Relaxed point defects in Be2Sn2AsP3 (C2)

Each is one defect in a periodic cell, named by the atoms that it adds and removes. Nearby atoms may have rearranged, and its site needn't be the most stable one. Unless it was free, the lattice is the bulk crystal's, which may come from another functional.

Al in place of one Sn atom (AlAs6Be12P18Sn11, charge +1), loosely relaxed in r2SCAN:
48
Lattice="-3.7051 8.1886 -4.8901 3.7051 8.1886 4.8901 4.8297 0 -9.7909" pbc="T T T"
Be 1.781 8.221 -12.748
P 2.501 4.135 -11.219
P 2.511 9.619 -11.217
As 4.827 6.515 -9.759
As 4.809 12.037 -9.77
Sn 2.913 2.681 -9.191
Sn 3.002 8.267 -9.175
Sn 2.973 13.732 -9.115
P 1.118 6.797 -8.312
Be 5.806 5.619 -7.986
Be 5.502 10.943 -7.891
Be -0.526 7.991 -7.612
P 3.644 9.878 -7.375
P 3.643 15.364 -7.324
P 3.143 3.743 -6.912
Be 1.807 10.931 -6.813
Be 1.655 5.35 -6.705
P 0.097 9.599 -6.353
P 6.22 6.874 -6.332
Sn 4.196 8.196 -5.616
As 2.488 1.742 -5.519
Sn 4.259 13.713 -5.522
Al 4.658 2.842 -5.357
As 2.385 6.498 -4.907
As 2.426 11.986 -4.907
Sn 0.522 2.921 -4.304
Sn 0.569 8.236 -4.253
Sn 0.608 13.721 -4.311
P 4.655 9.505 -3.56
P 4.778 4.129 -3.438
P -1.372 6.874 -3.402
P -1.302 12.278 -3.433
Be 3.09 5.473 -3.002
Be 3.022 10.895 -3.019
P 1.196 15.387 -2.512
P 1.227 4.448 -2.438
P 1.211 9.85 -2.435
Be 5.488 8.247 -2.022
Be -0.627 5.453 -1.882
Be -0.602 10.9 -1.864
P 3.81 6.909 -1.467
P 3.593 12.365 -1.489
Sn 1.841 2.793 -0.645
Sn 1.869 8.256 -0.607
Sn 1.761 13.792 -0.613
As 0.02 1.074 0.009
P 2.375 9.614 1.457
Be 3.089 8.241 2.98

Al in place of one Sn atom (AlAs16Be32P48Sn31, charge -1), relaxed in r2SCAN:
128
Lattice="4.8297 10.9181 -9.7909 -4.8297 10.9181 9.7909 14.6548 0 -4.9062" pbc="T T T"
P 18.267 9.879 -12.25
Be 16.437 10.942 -11.658
P 14.734 9.589 -11.266
Sn 12.806 10.985 -10.423
As 10.96 9.285 -9.793
Sn 15.221 8.261 -9.179
Sn 9.103 10.988 -9.167
Sn 15.28 13.69 -9.198
P 13.289 6.861 -8.341
P 7.162 9.603 -8.329
P 13.307 12.329 -8.348
Be 11.58 8.19 -7.894
Be 5.465 10.952 -7.865
Be 11.584 13.643 -7.897
P 15.848 4.412 -7.352
P 15.854 9.878 -7.364
P 15.853 15.327 -7.366
P 9.73 7.143 -7.346
P 9.723 12.605 -7.347
Be 14.006 5.463 -6.789
Be 7.89 8.201 -6.788
Be 14.01 10.923 -6.802
Be 7.86 13.636 -6.782
Be 14.016 16.379 -6.803
P 6.196 6.86 -6.364
P 12.314 9.587 -6.367
P 12.318 15.047 -6.374
P 12.325 4.115 -6.345
P 6.097 12.402 -6.343
Sn 10.394 5.52 -5.53
Sn 4.266 8.262 -5.523
Sn 10.379 10.981 -5.532
Al 4.276 13.723 -5.524
Sn 10.383 16.439 -5.53
As 8.546 3.823 -4.897
As 2.425 6.556 -4.891
As 8.521 9.303 -4.893
As 2.54 12.086 -4.938
As 8.541 14.742 -4.901
Sn 6.69 5.53 -4.278
Sn 12.806 8.254 -4.28
Sn 6.658 11.036 -4.319
Sn 12.807 13.716 -4.287
Sn 6.644 16.407 -4.275
Sn 12.814 19.178 -4.274
Sn 12.826 2.816 -4.221
P 4.721 14.981 -3.534
P 10.879 1.401 -3.436
P 4.754 4.135 -3.438
P 10.877 6.856 -3.439
P 4.757 9.604 -3.441
P 10.874 12.324 -3.446
P 10.875 17.783 -3.446
Be 9.171 2.73 -2.996
Be 3.043 5.462 -2.992
Be 9.165 8.191 -3.007
Be 3.037 10.939 -3.038
Be 9.161 13.65 -3.002
Be 3.071 16.348 -2.999
Be 9.16 19.104 -2.997
P 7.315 1.685 -2.454
P 7.315 7.142 -2.454
P 13.436 9.87 -2.46
P 7.308 12.608 -2.46
P 13.435 15.33 -2.462
P 7.307 18.045 -2.467
Be 5.474 2.735 -1.892
Be 11.628 5.442 -1.909
Be 5.475 8.2 -1.901
Be 11.595 10.923 -1.903
Be 5.462 13.673 -1.926
Be 11.595 16.384 -1.901
Be 5.476 19.107 -1.895
P 3.779 1.399 -1.464
P 9.912 4.126 -1.474
P 3.781 6.863 -1.469
P 9.902 9.585 -1.477
P 3.781 12.314 -1.482
P 9.902 15.045 -1.474
P 3.783 17.767 -1.472
Sn 7.971 10.989 -0.651
Sn 1.847 2.793 -0.622
Sn 7.985 5.516 -0.639
Sn 1.841 8.254 -0.637
Sn 1.857 13.714 -0.64
Sn 7.969 16.442 -0.64
Sn 1.863 19.173 -0.625
As 0.001 1.094 0.006
As 6.131 3.826 0
As 0.01 6.545 0.017
As 6.128 9.286 -0.003
As 0.012 12.014 0.001
As 6.129 14.736 -0.005
As 0.014 17.471 -0.001
Sn 4.265 5.525 0.616
Sn 10.405 8.257 0.61
Sn 4.265 10.995 0.61
Sn 10.391 13.719 0.615
Sn 4.279 16.448 0.62
P 8.464 6.866 1.448
P 8.458 12.319 1.447
P 2.336 4.136 1.463
P 2.339 9.591 1.454
P 2.341 15.052 1.453
Be 0.607 5.442 1.926
Be 6.752 8.19 1.894
Be 0.631 10.918 1.9
Be 6.754 13.652 1.904
Be 0.633 16.379 1.9
P 4.901 7.142 2.437
P 11.019 9.87 2.438
P 4.902 12.599 2.44
P -1.186 4.341 2.55
Be 3.059 8.191 3
Be 9.18 10.925 2.997
Be 3.063 13.653 2.998
P 1.373 6.852 3.43
P 7.488 9.584 3.422
P 1.369 12.315 3.428
Sn -0.559 8.245 4.262
Sn 5.564 10.99 4.268
Sn -0.562 13.712 4.266
As -2.4 6.543 4.902
As 3.718 9.282 4.893
As -2.406 12.011 4.901
Sn 1.858 10.986 5.518
P -0.076 9.59 6.352
Be -1.784 10.918 6.801

Bi in place of one Sn atom (As16Be32BiP48Sn31, charge +1), relaxed in r2SCAN:
128
Lattice="4.8297 10.9181 -9.7909 -4.8297 10.9181 9.7909 14.6548 0 -4.9062" pbc="T T T"
P 18.269 9.866 -12.25
Be 16.425 10.907 -11.713
P 14.73 9.594 -11.26
Sn 12.792 10.989 -10.433
As 10.961 9.28 -9.793
As 16.998 11.955 -9.758
Sn 15.228 8.25 -9.181
Sn 9.114 10.987 -9.179
Sn 15.183 13.739 -9.163
P 13.292 6.866 -8.341
P 7.181 9.592 -8.336
P 13.279 12.315 -8.336
Be 11.586 8.194 -7.896
Be 5.454 10.902 -7.91
Be 11.581 13.656 -7.893
P 15.852 4.416 -7.359
P 9.736 7.148 -7.354
P 15.848 9.871 -7.358
P 9.739 12.596 -7.35
P 15.851 15.333 -7.342
Be 14.014 5.463 -6.803
Be 7.892 8.187 -6.794
Be 14.012 10.922 -6.793
Be 7.912 13.663 -6.799
Be 14.006 16.382 -6.791
P 12.311 4.141 -6.391
P 6.201 6.858 -6.363
P 12.32 9.589 -6.373
P 6.27 12.251 -6.382
P 12.316 15.045 -6.367
Sn 10.375 5.525 -5.54
Sn 4.264 8.242 -5.527
Sn 10.398 10.986 -5.526
Bi 4.259 13.713 -5.535
Sn 10.392 16.448 -5.529
As 8.541 3.821 -4.897
As 2.422 6.545 -4.891
As 8.561 9.267 -4.903
As 8.548 14.737 -4.897
Sn 12.793 2.787 -4.324
Sn 6.687 5.524 -4.276
Sn 12.807 8.271 -4.279
Sn 12.809 13.718 -4.277
Sn 6.725 16.472 -4.275
Sn 12.807 19.17 -4.284
Sn 6.71 10.955 -4.241
P 10.876 6.863 -3.455
P 10.874 1.405 -3.444
P 4.756 4.132 -3.438
P 4.756 9.58 -3.437
P 10.877 12.323 -3.442
P 4.778 15.103 -3.366
P 10.875 17.782 -3.441
Be 9.167 2.735 -3.002
Be 3.049 5.459 -2.993
Be 9.168 8.188 -2.993
Be 3.063 10.905 -2.96
Be 9.172 13.651 -2.997
Be 3.025 16.399 -2.989
Be 9.174 19.117 -3
P 7.32 1.69 -2.457
P 13.418 4.482 -2.546
P 7.319 7.141 -2.455
P 13.439 9.88 -2.459
P 13.439 15.333 -2.458
P 7.324 12.602 -2.449
P 7.325 18.076 -2.444
Be 5.478 2.734 -1.896
Be 11.576 5.48 -1.891
Be 5.479 8.184 -1.889
Be 11.597 10.923 -1.899
Be 5.482 13.63 -1.878
Be 11.598 16.379 -1.902
Be 5.477 19.114 -1.895
P 3.786 1.399 -1.471
P 9.898 4.132 -1.476
P 3.783 6.855 -1.468
P 9.905 9.587 -1.475
P 3.781 12.316 -1.457
P 9.905 15.046 -1.475
P 3.787 17.778 -1.463
Sn 1.863 2.802 -0.64
Sn 7.967 5.53 -0.631
Sn 1.862 8.258 -0.627
Sn 7.979 10.982 -0.63
Sn 1.85 13.713 -0.616
Sn 7.984 16.448 -0.637
Sn 1.847 19.175 -0.634
As 0.016 1.097 -0.002
As 6.127 3.82 -0.001
As 0.002 6.56 -0.005
As 6.128 9.28 0
As 0.004 12.01 0.005
As 6.129 14.749 -0.008
As 0.009 17.469 0.007
Sn 4.279 5.53 0.62
Sn 10.389 8.264 0.618
Sn 4.272 10.983 0.63
Sn 10.399 13.716 0.611
Sn 4.269 16.446 0.626
P 2.344 4.133 1.454
P 8.461 6.863 1.456
P 2.336 9.593 1.462
P 8.462 12.326 1.451
P 2.339 15.054 1.463
Be 0.66 5.481 1.892
Be 6.754 8.193 1.898
Be 0.634 10.928 1.905
Be 6.751 13.648 1.889
Be 0.631 16.382 1.906
P 4.904 7.146 2.444
P 11.026 9.878 2.436
P 4.904 12.605 2.442
Be 3.065 8.195 3.003
Be 9.182 10.922 2.991
Be 3.062 13.649 3.001
P 1.365 6.867 3.431
P 7.49 9.59 3.423
P 1.368 12.321 3.43
Sn -0.564 8.271 4.267
Sn 5.559 10.986 4.257
Sn -0.562 13.717 4.265
As -2.408 6.56 4.9
As 3.713 9.286 4.897
As -2.404 12.011 4.897
Sn 1.858 10.993 5.517
P -0.072 9.597 6.356
Be -1.78 10.925 6.794

Bi in place of one Sn atom (As16Be32BiP48Sn31, charge -1), relaxed in r2SCAN:
128
Lattice="4.8297 10.9181 -9.7909 -4.8297 10.9181 9.7909 14.6548 0 -4.9062" pbc="T T T"
P 18.262 9.875 -12.261
Be 16.406 10.903 -11.697
P 14.723 9.573 -11.276
Sn 12.807 10.983 -10.425
As 10.956 9.286 -9.787
As 16.994 11.902 -9.78
Sn 15.227 8.266 -9.177
Sn 9.099 10.988 -9.163
Sn 15.241 13.689 -9.185
P 13.297 6.866 -8.335
P 7.17 9.583 -8.334
P 13.29 12.328 -8.341
Be 11.585 8.193 -7.891
Be 5.475 10.886 -7.915
Be 11.6 13.651 -7.902
P 15.852 4.412 -7.353
P 9.732 7.14 -7.351
P 15.859 9.882 -7.357
P 9.77 12.608 -7.358
P 15.85 15.329 -7.366
Be 14.008 5.457 -6.793
Be 7.895 8.191 -6.785
Be 14.014 10.923 -6.8
Be 7.921 13.621 -6.804
Be 14.011 16.375 -6.8
P 6.352 12.186 -6.467
P 12.315 4.119 -6.387
P 6.195 6.859 -6.367
P 12.324 9.586 -6.364
P 12.316 15.047 -6.371
Sn 10.398 5.526 -5.532
Sn 4.265 8.264 -5.53
Sn 10.386 10.981 -5.534
Bi 4.318 13.738 -5.511
Sn 10.374 16.433 -5.534
As 14.653 1.084 -4.91
As 8.547 3.822 -4.9
As 2.423 6.554 -4.895
As 8.55 9.272 -4.886
As 8.521 14.74 -4.897
Sn 12.807 2.811 -4.292
Sn 6.69 5.527 -4.279
Sn 12.812 8.246 -4.278
Sn 6.697 10.985 -4.305
Sn 12.81 13.714 -4.285
Sn 12.81 19.168 -4.284
Sn 6.674 16.454 -4.227
P 10.875 17.775 -3.451
P 10.879 1.402 -3.448
P 4.753 4.135 -3.438
P 10.853 6.885 -3.446
P 4.76 9.594 -3.438
P 10.874 12.321 -3.445
P 4.793 15.185 -3.219
Be 9.17 2.73 -3.001
Be 3.046 5.467 -2.993
Be 9.162 8.202 -3.001
Be 3.044 10.913 -2.99
Be 9.161 13.652 -3.003
Be 3.043 16.411 -2.959
Be 9.171 19.107 -2.998
P 13.387 4.522 -2.605
P 7.317 1.682 -2.455
P 7.318 7.143 -2.456
P 13.437 9.867 -2.456
P 7.311 12.604 -2.463
P 13.439 15.332 -2.464
P 7.339 18.084 -2.441
Be 5.476 2.731 -1.894
Be 11.58 5.478 -1.932
Be 5.475 8.189 -1.898
Be 11.595 10.918 -1.901
Be 11.595 16.378 -1.903
Be 5.483 19.112 -1.89
Be 5.494 13.675 -1.848
P 3.78 1.4 -1.465
P 9.909 4.121 -1.477
P 3.781 6.862 -1.469
P 9.9 9.587 -1.472
P 3.795 12.32 -1.477
P 9.899 15.047 -1.474
P 3.783 17.789 -1.467
Sn 1.843 2.792 -0.625
Sn 7.981 5.52 -0.642
Sn 1.838 8.258 -0.639
Sn 7.968 10.989 -0.645
Sn 1.861 13.715 -0.642
Sn 7.968 16.447 -0.631
Sn 1.866 19.175 -0.625
As 6.13 3.826 -0.003
As 0.014 6.544 0.006
As 6.127 9.281 -0.004
As 0.015 12.011 0.002
As 6.144 14.733 0.044
As 0.012 17.468 -0.006
Sn 4.263 5.522 0.615
Sn 10.403 8.248 0.612
Sn 4.266 10.984 0.614
Sn 10.39 13.714 0.616
Sn 4.278 16.445 0.612
P 8.461 6.861 1.446
P 2.338 4.125 1.467
P 2.34 9.585 1.458
P 8.457 12.317 1.451
P 2.343 15.049 1.453
Be 0.631 5.469 1.892
Be 6.75 8.187 1.892
Be 0.633 10.916 1.902
Be 6.754 13.647 1.911
Be 0.635 16.382 1.894
P 4.899 7.137 2.437
P 11.019 9.867 2.435
P 4.902 12.595 2.44
Be 3.057 8.183 3.003
Be 9.18 10.914 2.989
Be 3.063 13.648 2.999
P 1.372 6.842 3.441
P 7.485 9.58 3.418
P 1.368 12.314 3.426
Sn -0.563 8.241 4.266
Sn 5.557 10.98 4.26
Sn -0.562 13.714 4.263
As -2.408 6.532 4.896
As 3.713 9.275 4.893
As -2.407 12.009 4.901
Sn 1.858 10.981 5.515
P -0.078 9.589 6.353
Be -1.786 10.919 6.802

Bi in place of one Sn atom (As16Be32BiP48Sn31, atomic moments summing to 0.5 μB), loosely relaxed in r2SCAN:
128
Lattice="4.8297 10.9181 -9.7909 -4.8297 10.9181 9.7909 14.6548 0 -4.9062" pbc="T T T"
P 18.268 9.87 -12.254
Be 16.417 10.907 -11.704
P 14.73 9.583 -11.269
Sn 12.804 10.986 -10.428
As 10.959 9.285 -9.789
As 16.998 11.928 -9.769
Sn 15.228 8.261 -9.177
Sn 9.106 10.989 -9.172
Sn 15.221 13.712 -9.174
P 13.296 6.866 -8.338
P 7.179 9.583 -8.337
P 13.287 12.323 -8.338
Be 11.587 8.194 -7.893
Be 5.469 10.892 -7.914
Be 11.592 13.654 -7.898
P 15.855 4.413 -7.355
P 9.737 7.145 -7.351
P 15.855 9.876 -7.353
P 9.757 12.601 -7.355
P 15.851 15.332 -7.354
Be 14.012 5.459 -6.799
Be 7.895 8.187 -6.789
Be 14.014 10.924 -6.796
Be 7.918 13.638 -6.804
Be 14.008 16.379 -6.795
P 12.313 4.13 -6.387
P 6.197 6.858 -6.365
P 12.321 9.59 -6.369
P 6.315 12.213 -6.426
P 12.314 15.048 -6.369
Sn 10.389 5.529 -5.532
Sn 4.267 8.256 -5.526
Sn 10.391 10.984 -5.528
Bi 4.28 13.721 -5.52
Sn 10.38 16.442 -5.531
As 8.544 3.822 -4.898
As 2.422 6.549 -4.893
As 8.554 9.269 -4.894
As 8.533 14.737 -4.898
Sn 12.804 2.801 -4.305
Sn 6.689 5.528 -4.277
Sn 12.811 8.258 -4.281
Sn 6.704 10.969 -4.272
Sn 12.81 13.717 -4.281
Sn 12.807 19.174 -4.284
Sn 6.702 16.467 -4.248
P 10.878 1.405 -3.447
P 4.756 4.134 -3.437
P 10.866 6.877 -3.448
P 4.757 9.589 -3.436
P 10.876 12.324 -3.443
P 10.876 17.778 -3.446
P 4.786 15.149 -3.286
Be 9.17 2.734 -3.001
Be 3.049 5.464 -2.993
Be 9.165 8.196 -2.997
Be 3.052 10.913 -2.974
Be 9.167 13.653 -3
Be 3.035 16.408 -2.971
Be 9.175 19.113 -3
P 13.401 4.506 -2.577
P 7.321 1.687 -2.454
P 7.319 7.143 -2.455
P 13.439 9.873 -2.458
P 7.318 12.604 -2.455
P 13.44 15.332 -2.46
P 7.334 18.083 -2.44
Be 5.478 2.732 -1.895
Be 11.578 5.479 -1.911
Be 5.477 8.186 -1.894
Be 11.596 10.921 -1.901
Be 5.489 13.656 -1.86
Be 11.597 16.378 -1.903
Be 5.482 19.116 -1.892
P 3.782 1.401 -1.468
P 9.903 4.128 -1.474
P 3.781 6.859 -1.467
P 9.903 9.589 -1.473
P 3.789 12.321 -1.464
P 9.902 15.047 -1.474
P 3.784 17.79 -1.463
Sn 1.851 2.796 -0.63
Sn 7.974 5.528 -0.636
Sn 1.85 8.259 -0.632
Sn 7.972 10.985 -0.636
Sn 1.854 13.716 -0.629
Sn 7.975 16.448 -0.633
Sn 1.852 19.175 -0.629
As 0.006 1.089 -0.002
As 6.128 3.824 -0.002
As 0.01 6.554 -0.002
As 6.126 9.28 -0.003
As 0.009 12.012 0.005
As 6.136 14.743 0.021
As 0.007 17.469 0.002
Sn 4.273 5.528 0.62
Sn 10.394 8.256 0.614
Sn 4.272 10.984 0.623
Sn 10.393 13.717 0.615
Sn 4.273 16.449 0.62
P 2.343 4.129 1.459
P 8.461 6.862 1.452
P 2.34 9.589 1.46
P 8.46 12.321 1.451
P 2.343 15.051 1.459
Be 0.645 5.475 1.887
Be 6.753 8.191 1.894
Be 0.634 10.921 1.903
Be 6.754 13.648 1.9
Be 0.634 16.381 1.9
P 4.903 7.143 2.441
P 11.025 9.871 2.434
P 4.905 12.6 2.443
Be 3.061 8.188 3.003
Be 9.182 10.917 2.989
Be 3.063 13.648 3.001
P 1.367 6.853 3.435
P 7.487 9.586 3.419
P 1.367 12.317 3.428
Sn -0.563 8.256 4.268
Sn 5.558 10.981 4.261
Sn -0.56 13.717 4.266
As -2.409 6.548 4.899
As 3.712 9.28 4.895
As -2.407 12.011 4.899
Sn 1.86 10.988 5.516
P -0.073 9.595 6.354
Be -1.782 10.923 6.798

Pb in place of one Sn atom (As6Be12P18PbSn11, charge +2), loosely relaxed in r2SCAN:
48
Lattice="-3.7051 8.1886 -4.8901 3.7051 8.1886 4.8901 4.8297 0 -9.7909" pbc="T T T"
Be 1.786 8.194 -12.793
P 2.71 9.457 -11.296
P 2.491 4.137 -11.242
Pb 1.092 11.057 -10.211
As 4.786 12.033 -9.767
Sn 2.889 2.659 -9.244
Sn 3.042 8.189 -9.138
Sn 3.027 13.808 -9.1
P 1.093 6.809 -8.322
P 1.118 12.479 -8.119
Be 5.858 5.614 -7.982
Be 5.483 10.944 -7.895
Be -0.538 7.996 -7.601
P 3.628 9.875 -7.389
P 3.663 15.4 -7.29
P 2.991 3.716 -6.96
Be 1.814 10.92 -6.764
Be 1.589 5.384 -6.711
P 0.096 9.604 -6.359
P 6.217 6.884 -6.335
As 2.375 1.781 -5.604
Sn 4.178 8.184 -5.631
Sn 4.264 13.709 -5.52
As 2.374 6.481 -4.919
As 2.437 11.99 -4.884
Sn 0.459 2.946 -4.292
Sn 0.571 8.233 -4.264
Sn 0.616 13.723 -4.298
P 4.646 9.481 -3.58
P -1.363 6.862 -3.41
P -1.28 12.264 -3.429
Be 3.04 5.519 -2.978
Be 3.04 10.881 -3.02
P 1.244 9.834 -2.452
P 1.188 15.398 -2.508
P 1.215 4.442 -2.434
Be 5.469 8.215 -2.054
Be -0.632 5.445 -1.883
Be -0.537 10.906 -1.889
P 3.552 12.371 -1.495
P 3.802 6.915 -1.444
Sn 1.849 2.798 -0.644
Sn 1.863 8.259 -0.597
Sn 1.734 13.794 -0.621
As 0.025 1.084 0.001
As 0.032 6.468 0.038
P 2.345 9.618 1.468
Be 3.082 8.252 2.981

Pb in place of one Sn atom (As6Be12P18PbSn11, charge -2), relaxed in r2SCAN:
48
Lattice="-3.7051 8.1886 -4.8901 3.7051 8.1886 4.8901 4.8297 0 -9.7909" pbc="T T T"
Be 1.79 8.156 -12.845
P 2.649 9.457 -11.401
P 2.468 4.15 -11.289
As 4.79 11.985 -9.806
Sn 2.98 2.835 -9.172
Sn 2.999 8.267 -9.231
Sn 2.946 13.723 -9.131
P 1.037 6.917 -8.331
Be 5.466 5.465 -7.919
Be -0.685 8.206 -7.892
Be 5.434 10.94 -7.898
P 3.576 4.512 -7.457
P 3.599 9.889 -7.363
P 3.634 15.387 -7.369
Be 1.764 5.481 -6.855
Be 1.783 10.956 -6.761
P 0.084 4.123 -6.401
P 6.198 6.849 -6.386
P 0.074 9.611 -6.389
Pb 4.344 2.815 -5.482
Sn 4.259 8.251 -5.548
Sn 4.264 13.762 -5.537
As 2.307 1.004 -4.877
As 2.4 6.524 -4.925
As 2.448 12.019 -4.867
Sn 0.568 2.792 -4.285
Sn 0.564 8.27 -4.281
Sn 0.557 13.726 -4.297
P -1.359 6.832 -3.461
P 4.77 9.583 -3.451
P 4.766 4.291 -3.199
Be 3.011 5.496 -2.987
Be 3.092 10.917 -3.011
P 1.187 4.441 -2.461
P 1.256 9.905 -2.473
P 1.195 15.334 -2.456
Be -0.646 5.471 -1.904
Be 5.465 8.183 -1.916
Be -0.599 10.887 -1.937
P 3.753 6.872 -1.51
Sn 1.84 13.677 -0.66
Sn 1.846 2.813 -0.643
Sn 1.873 8.306 -0.622
As -0.008 1.099 -0.024
As 0.039 6.559 -0.012
P 2.34 4.126 1.474
P 2.312 9.631 1.493
Be 3.055 8.201 2.972

Pb in place of one Sn atom (As6Be12P18PbSn11, charge -1, atomic moments summing to 0.5 μB), relaxed in r2SCAN:
48
Lattice="-3.7051 8.1886 -4.8901 3.7051 8.1886 4.8901 4.8297 0 -9.7909" pbc="T T T"
Be 1.788 8.161 -12.815
P 2.475 4.135 -11.276
P 2.607 9.495 -11.337
As 4.812 11.99 -9.796
Sn 2.987 2.823 -9.172
Sn 2.991 8.257 -9.194
Sn 2.968 13.717 -9.141
P 1.039 6.89 -8.325
P 1.071 12.409 -8.172
Be 5.479 5.465 -7.913
Be -0.674 8.188 -7.878
Be 5.448 10.921 -7.895
P 3.593 4.503 -7.443
P 3.634 15.36 -7.353
P 3.613 9.873 -7.346
Be 1.767 5.475 -6.825
Be 1.787 10.931 -6.764
P 0.086 4.123 -6.373
P 6.199 6.849 -6.37
P 0.076 9.595 -6.369
Pb 4.297 2.807 -5.509
Sn 4.265 8.249 -5.529
Sn 4.266 13.74 -5.527
As 2.33 1.01 -4.868
As 2.412 6.53 -4.906
As 2.439 12.013 -4.873
Sn 0.565 2.784 -4.273
Sn 0.573 8.259 -4.273
Sn 0.566 13.721 -4.279
P -1.349 6.836 -3.446
P 4.774 9.583 -3.438
Be 3.035 5.475 -2.982
Be 3.087 10.916 -3.002
P 1.202 4.416 -2.451
P 1.247 9.888 -2.465
P 1.201 15.322 -2.44
Be -0.638 5.456 -1.898
Be 5.472 8.174 -1.906
Be -0.603 10.897 -1.917
P 3.758 6.866 -1.48
Sn 1.851 2.802 -0.627
Sn 1.854 8.283 -0.623
Sn 1.848 13.685 -0.638
As -0.002 1.09 -0.007
As 0.023 6.551 -0.006
P 2.349 4.125 1.475
P 2.323 9.604 1.482
Be 3.063 8.189 2.988

Pb in place of one Sn atom (As6Be12P18PbSn11, charge +1, atomic moments summing to 0.5 μB), loosely relaxed in r2SCAN:
48
Lattice="-3.7051 8.1886 -4.8901 3.7051 8.1886 4.8901 4.8297 0 -9.7909" pbc="T T T"
Be 1.793 8.164 -12.79
P 2.715 9.405 -11.332
P 2.479 4.135 -11.245
As 4.738 12.029 -9.757
As 4.838 6.471 -9.702
Sn 2.849 2.635 -9.262
Sn 2.991 8.231 -9.165
Sn 2.985 13.816 -8.996
P 1.074 6.815 -8.311
Be 5.874 5.6 -7.941
Be 5.474 10.939 -7.903
Be -0.559 7.991 -7.585
P 3.622 9.864 -7.385
P 3.664 15.428 -7.244
P 2.816 3.687 -6.998
Be 1.794 10.922 -6.804
Be 1.53 5.395 -6.703
P 6.23 6.874 -6.288
P 0.086 9.596 -6.347
Pb 5.078 3.358 -5.781
Sn 4.161 8.153 -5.639
As 2.543 1.819 -5.543
Sn 4.258 13.707 -5.506
As 2.35 6.462 -4.909
As 2.441 11.965 -4.896
Sn 0.525 2.901 -4.305
Sn 0.638 13.719 -4.302
Sn 0.555 8.223 -4.247
P 4.637 9.437 -3.588
P -1.376 6.834 -3.405
P -1.252 12.252 -3.428
P 4.771 4.241 -3.281
Be 3.054 5.514 -2.956
Be 3.057 10.858 -3.029
P 1.181 15.369 -2.478
P 1.203 4.449 -2.428
P 1.276 9.812 -2.44
Be 5.48 8.275 -1.991
Be -0.636 5.443 -1.854
Be -0.518 10.846 -1.896
P 3.542 12.335 -1.484
P 3.806 6.926 -1.428
Sn 1.84 2.801 -0.645
Sn 1.86 8.242 -0.566
Sn 1.724 13.742 -0.597
As 0.024 1.081 0.018
P 2.358 9.623 1.478
Be 3.083 8.251 2.994

Pb in place of one Sn atom (As16Be32P48PbSn31), relaxed in r2SCAN:
128
Lattice="4.8297 10.9181 -9.7909 -4.8297 10.9181 9.7909 14.6548 0 -4.9062" pbc="T T T"
P 18.265 9.873 -12.25
Be 16.419 10.917 -11.695
P 14.729 9.583 -11.268
Sn 12.802 10.984 -10.428
As 10.96 9.283 -9.792
As 17.031 11.965 -9.775
Sn 15.226 8.259 -9.178
Sn 9.105 10.99 -9.172
Sn 15.215 13.717 -9.172
P 13.292 6.866 -8.339
P 7.175 9.588 -8.337
P 13.283 12.322 -8.338
Be 11.583 8.191 -7.894
Be 5.466 10.909 -7.895
Be 11.582 13.65 -7.894
P 15.852 4.414 -7.355
P 9.731 7.146 -7.351
P 15.848 9.87 -7.351
P 9.74 12.601 -7.351
P 15.85 15.333 -7.354
Be 14.012 5.464 -6.799
Be 7.892 8.193 -6.789
Be 14.01 10.926 -6.795
Be 7.904 13.65 -6.796
Be 14.01 16.384 -6.796
P 12.315 4.131 -6.381
P 6.198 6.858 -6.363
P 12.321 9.586 -6.37
P 6.255 12.271 -6.387
P 12.317 15.047 -6.37
Sn 10.385 5.525 -5.535
Sn 4.27 8.255 -5.526
Sn 10.391 10.981 -5.53
Pb 4.267 13.712 -5.532
Sn 10.387 16.443 -5.532
As 8.545 3.824 -4.897
As 2.427 6.554 -4.891
As 8.554 9.275 -4.895
As 8.542 14.741 -4.897
Sn 12.807 2.808 -4.293
Sn 6.69 5.531 -4.275
Sn 12.809 8.261 -4.279
Sn 6.7 10.98 -4.273
Sn 12.809 13.719 -4.281
Sn 6.692 16.454 -4.266
Sn 12.81 19.178 -4.283
P 10.869 6.87 -3.451
P 10.879 1.409 -3.444
P 4.756 4.135 -3.439
P 4.757 9.594 -3.438
P 10.876 12.324 -3.444
P 4.764 15.087 -3.381
P 10.876 17.782 -3.445
Be 9.168 2.733 -2.999
Be 3.048 5.46 -2.993
Be 9.166 8.191 -2.997
Be 3.045 10.913 -2.98
Be 9.167 13.649 -2.999
Be 3.042 16.389 -2.984
Be 9.168 19.107 -2.999
P 7.318 1.687 -2.454
P 13.418 4.466 -2.513
P 7.317 7.144 -2.453
P 13.437 9.874 -2.458
P 7.315 12.605 -2.455
P 13.436 15.332 -2.459
P 7.321 18.067 -2.45
Be 5.478 2.736 -1.895
Be 11.587 5.478 -1.906
Be 5.477 8.194 -1.894
Be 11.597 10.925 -1.901
Be 5.479 13.657 -1.882
Be 11.597 16.384 -1.901
Be 5.479 19.115 -1.895
P 3.784 1.399 -1.469
P 9.905 4.128 -1.474
P 3.784 6.858 -1.468
P 9.904 9.588 -1.474
P 3.784 12.318 -1.464
P 9.905 15.046 -1.475
P 3.785 17.781 -1.464
Sn 1.855 2.795 -0.63
Sn 7.973 5.524 -0.635
Sn 1.856 8.255 -0.628
Sn 7.973 10.984 -0.637
Sn 1.852 13.714 -0.63
Sn 7.977 16.444 -0.635
Sn 1.852 19.172 -0.631
As 0.01 1.096 0.005
As 6.13 3.824 0
As 0.01 6.557 -0.002
As 6.131 9.284 -0.001
As 0.01 12.013 0.005
As 6.134 14.745 0.006
As 0.01 17.471 0.004
Sn 4.275 5.532 0.621
Sn 10.394 8.261 0.616
Sn 4.275 10.987 0.623
Sn 10.395 13.719 0.614
Sn 4.273 16.447 0.622
P 2.341 4.134 1.458
P 8.461 6.865 1.451
P 2.34 9.594 1.46
P 8.461 12.324 1.45
P 2.339 15.053 1.458
Be 0.637 5.47 1.895
Be 6.753 8.191 1.897
Be 0.632 10.921 1.905
Be 6.752 13.648 1.896
Be 0.631 16.379 1.903
P 4.902 7.146 2.442
P 11.022 9.875 2.436
P 4.901 12.604 2.442
Be 3.062 8.195 3.003
Be 9.182 10.926 2.994
Be 3.061 13.654 3.001
P 1.368 6.857 3.431
P 7.489 9.589 3.421
P 1.368 12.318 3.43
Sn -0.562 8.254 4.266
Sn 5.559 10.984 4.26
Sn -0.562 13.713 4.266
As -2.406 6.554 4.9
As 3.717 9.283 4.896
As -2.404 12.013 4.899
Sn 1.861 10.99 5.517
P -0.073 9.594 6.353
Be -1.782 10.921 6.797
